Relaxed structures from a DFT study of ZrF4 (P21/c)

They can include metastable forms and reference structures, such as a clean host or a free molecule. Learned potentials proposed many of the starting structures, and made any amorphous part.

A crystal (ZrF4), relaxed in rev-vdW-DF2:
{"group": "P2_1/c", "cell": {"a": 5.597, "b": 5.629, "c": 8.009, "beta": 105.83}, "sites": [["F", "4e", 0.0178, 0.0406, 0.265], ["F", "4e", 0.1859, 0.2404, 0.547], ["F", "4e", 0.3578, 0.6578, 0.479], ["F", "4e", 0.4952, 0.0401, 0.2919], ["Zr", "4e", 0.2885, 0.1663, 0.8304]]}

A crystal (ZrF4), relaxed in rev-vdW-DF2:
{"group": "P4_2/m", "cell": {"a": 7.944, "c": 7.753}, "sites": [["F", "4i", 0, 0.5, 0.2981], ["F", "4j", 0.038, 0.3347, 0], ["F", "4j", 0.1814, 0.3048, 0.5], ["F", "4j", 0.2927, 0.6707, 0.5], ["F", "8k", 0.0643, 0.7974, 0.2884], ["F", "8k", 0.289, 0.5596, 0.1924], ["Zr", "8k", 0.1829, 0.3196, 0.23]]}

A crystal (ZrF4), relaxed in rev-vdW-DF2:
{"group": "C2/c", "cell": {"a": 11.866, "b": 10.003, "c": 7.756, "beta": 126.11}, "sites": [["F", "4d", 0.25, 0.25, 0.5], ["F", "4e", 0, 0.3934, 0.25], ["F", "8f", 0.1093, 0.2923, 0.076], ["F", "8f", 0.117, 0.0539, 0.9552], ["F", "8f", 0.1188, 0.3789, 0.7834], ["F", "8f", 0.1229, 0.1534, 0.6493], ["F", "8f", 0.2118, 0.4704, 0.6064], ["Zr", "4e", 0, 0.2139, 0.75], ["Zr", "8f", 0.2052, 0.4287, 0.3328]]}
